Relaxed point defects in MgAs2Sb2 (P41212)

Each is one defect in a periodic cell, named by the atoms that it adds and removes. Nearby atoms may have rearranged, and its site needn't be the most stable one. Unless it was free, the lattice is the bulk crystal's, which may come from another functional.

One interstitial H atom (As32HMg16Sb32, charge +1), relaxed in r2SCAN:
81
Lattice="11.452 0 0 0 11.452 0 0 0 16.6142" pbc="T T T"
Mg 1.107 1.116 0.009
Mg 6.783 1.105 0
Sb 10.397 3.105 0.755
Sb 4.739 3.166 0.825
Sb 4.744 8.884 0.818
Sb 10.483 8.922 0.803
As 11.346 5.358 1.753
As 2.627 2.324 2.128
As 8.33 2.266 2.084
As 5.949 5.126 2.081
As 2.618 7.991 2.066
As 8.339 8.066 2.059
As 0.23 10.875 2.077
As 5.919 10.863 2.089
H 0.779 4.785 2.872
Sb 9.574 0.311 3.346
Sb 3.831 6.018 3.331
Sb 3.808 0.301 3.351
Sb 9.424 6.101 3.391
Mg 1.78 9.703 4.148
Mg 7.453 3.945 4.175
Mg 7.506 9.712 4.165
Mg 2.067 3.832 4.424
Sb 5.491 1.846 4.997
Sb 11.189 1.944 4.979
Sb 5.446 7.644 4.972
Sb 11.212 7.622 4.959
As 9.186 3.102 6.238
As 0.641 5.486 6.197
As 6.334 5.524 6.229
As 3.463 8.821 6.237
As 9.225 8.802 6.231
As 6.38 11.193 6.249
As 0.622 11.256 6.21
As 3.617 3.014 6.402
Sb 2.587 0.912 7.55
Sb 8.334 0.974 7.501
Sb 2.599 6.691 7.481
Sb 8.328 6.69 7.486
Mg 10.365 4.634 8.306
Mg 4.647 10.341 8.329
Mg 10.382 10.376 8.31
Mg 4.68 4.68 8.379
Sb 0.978 2.604 9.125
Sb 6.705 2.598 9.136
Sb 0.968 8.313 9.111
Sb 6.717 8.326 9.12
As 5.509 0.628 10.393
As 11.231 0.64 10.389
As 3.089 3.481 10.391
As 8.825 3.473 10.386
As 5.528 6.375 10.405
As 11.23 6.35 10.383
As 3.081 9.191 10.372
As 8.826 9.212 10.375
Sb 1.895 5.464 11.645
Sb 1.899 11.187 11.624
Sb 7.629 11.189 11.642
Sb 7.635 5.452 11.652
Mg 3.97 7.515 12.441
Mg 3.941 1.778 12.461
Mg 9.677 1.789 12.461
Mg 9.679 7.519 12.45
Sb 0.273 3.845 13.282
Sb 5.976 3.847 13.265
Sb 0.267 9.594 13.268
Sb 6.006 9.572 13.278
As 5.115 0.246 14.524
As 10.834 0.255 14.536
As 7.951 2.65 14.527
As 5.092 5.966 14.528
As 10.819 5.97 14.516
As 2.297 8.443 14.483
As 7.989 8.391 14.545
As 2.248 2.665 14.561
Sb 8.815 4.789 15.746
Sb 3.117 4.792 15.804
Sb 3.148 10.532 15.798
Sb 8.846 10.527 15.787
Mg 1.158 6.994 16.462
Mg 6.789 6.85 16.603

One interstitial H atom (As32HMg16Sb32, charge -1), loosely relaxed in r2SCAN:
81
Lattice="11.452 0 0 0 11.452 0 0 0 16.6142" pbc="T T T"
Mg 6.824 1.086 0.02
Sb 4.761 3.138 0.808
Sb 10.486 3.145 0.809
Sb 4.763 8.868 0.806
Sb 10.486 8.865 0.814
As 2.638 2.266 2.064
As 8.357 2.279 2.067
As 0.233 5.11 2.068
As 5.944 5.116 2.071
As 2.638 8.002 2.052
As 8.359 8.018 2.078
As 0.215 10.846 2.069
As 5.945 10.813 2.111
Sb 3.816 0.28 3.333
Sb 9.54 0.287 3.317
Sb 3.823 6.022 3.316
Sb 9.534 6.005 3.339
Mg 1.783 9.694 4.148
Mg 1.78 3.965 4.154
Mg 7.447 3.971 4.173
Mg 7.545 9.666 4.222
Sb 11.205 7.682 4.915
Sb 5.436 1.901 4.967
Sb 11.169 1.89 4.965
Sb 5.455 7.563 5.014
H 8.835 6.072 5.557
As 3.463 3.097 6.242
As 9.178 3.075 6.224
As 0.61 5.54 6.182
As 3.471 8.814 6.229
As 0.596 11.219 6.226
As 6.327 11.235 6.223
As 6.139 5.376 6.279
As 9.315 8.889 6.258
Sb 8.389 6.55 7.196
Sb 2.593 0.95 7.466
Sb 8.301 0.965 7.491
Sb 2.561 6.706 7.481
Mg 10.354 4.644 8.29
Mg 4.644 10.354 8.327
Mg 10.367 10.392 8.328
Mg 4.561 4.646 8.365
Sb 6.7 8.29 8.956
Sb 0.966 2.592 9.091
Sb 6.678 2.604 9.12
Sb 0.947 8.336 9.119
As 5.507 6.397 10.348
As 8.773 9.17 10.296
As 5.505 0.629 10.393
As 11.226 0.645 10.389
As 3.069 3.455 10.38
As 8.807 3.469 10.367
As 11.227 6.348 10.377
As 3.074 9.2 10.364
Sb 1.893 5.454 11.628
Sb 7.621 5.482 11.592
Sb 1.898 11.19 11.627
Sb 7.632 11.152 11.603
Mg 3.957 7.52 12.443
Mg 9.674 7.517 12.419
Mg 3.967 1.776 12.462
Mg 9.659 1.787 12.45
Sb 0.273 3.845 13.276
Sb 6.008 3.865 13.25
Sb 0.273 9.578 13.266
Sb 6.008 9.567 13.269
As 5.123 0.234 14.533
As 10.827 0.241 14.524
As 2.259 2.652 14.534
As 7.973 2.664 14.53
As 5.107 5.967 14.523
As 10.828 5.966 14.525
As 2.256 8.386 14.53
As 7.995 8.377 14.525
Sb 3.139 4.77 15.793
Sb 8.86 4.776 15.798
Sb 3.141 10.502 15.793
Sb 8.866 10.494 15.795
Mg 1.088 1.102 16.606
Mg 1.093 6.82 16.61
Mg 6.822 6.835 16.612

One interstitial H atom (As32HMg16Sb32, atomic moments summing to 0.5 μB), loosely relaxed in r2SCAN:
81
Lattice="11.452 0 0 0 11.452 0 0 0 16.6142" pbc="T T T"
Mg 6.817 1.099 0.009
Mg 1.089 6.828 0.001
Sb 4.757 3.146 0.804
Sb 10.479 3.152 0.811
Sb 4.757 8.873 0.8
Sb 10.474 8.873 0.813
As 2.637 2.269 2.06
As 8.355 2.294 2.073
As 0.241 5.102 2.08
As 5.938 5.127 2.065
As 2.631 8.016 2.052
As 8.345 8.015 2.074
As 5.948 10.829 2.087
As 0.209 10.852 2.068
Sb 3.826 0.29 3.321
Sb 9.542 0.3 3.319
Sb 3.808 6.025 3.303
Sb 9.57 6.046 3.351
Mg 1.789 9.718 4.139
Mg 1.78 3.961 4.152
Mg 7.438 3.971 4.173
Mg 7.518 9.689 4.177
Sb 11.215 7.707 4.941
Sb 5.43 1.901 4.974
Sb 11.162 1.907 4.964
Sb 5.426 7.608 4.975
H 8.903 5.982 5.55
As 3.448 3.087 6.24
As 9.17 3.072 6.235
As 6.164 5.447 6.245
As 0.615 5.551 6.186
As 3.459 8.826 6.231
As 9.236 8.867 6.235
As 0.595 11.236 6.214
As 6.329 11.234 6.222
Sb 8.408 6.527 7.188
Sb 2.578 0.952 7.474
Sb 8.297 0.963 7.496
Sb 2.568 6.712 7.484
Mg 4.568 4.638 8.344
Mg 10.386 4.615 8.304
Mg 4.63 10.364 8.305
Mg 10.36 10.379 8.319
Sb 6.709 8.277 9.029
Sb 0.971 2.582 9.113
Sb 6.678 2.602 9.119
Sb 0.956 8.335 9.122
As 8.806 9.148 10.321
As 5.496 0.623 10.376
As 11.233 0.627 10.393
As 3.081 3.456 10.382
As 8.81 3.463 10.367
As 11.234 6.349 10.377
As 5.531 6.367 10.36
As 3.088 9.19 10.373
Sb 1.897 5.45 11.63
Sb 7.641 5.46 11.624
Sb 7.621 11.137 11.59
Sb 1.905 11.182 11.636
Mg 9.687 7.508 12.446
Mg 3.964 1.774 12.465
Mg 9.664 1.776 12.452
Mg 3.942 7.515 12.464
Sb 0.272 3.842 13.275
Sb 6.008 3.848 13.263
Sb 0.277 9.571 13.273
Sb 6 9.559 13.266
As 5.123 0.233 14.521
As 10.825 0.235 14.524
As 2.256 2.651 14.535
As 7.982 2.66 14.54
As 5.1 5.961 14.516
As 10.838 5.965 14.528
As 2.254 8.387 14.543
As 7.989 8.378 14.528
Sb 3.129 4.772 15.789
Sb 8.861 4.783 15.794
Sb 3.141 10.511 15.788
Sb 8.854 10.499 15.791
Mg 1.082 1.103 16.604
Mg 6.81 6.832 16.6
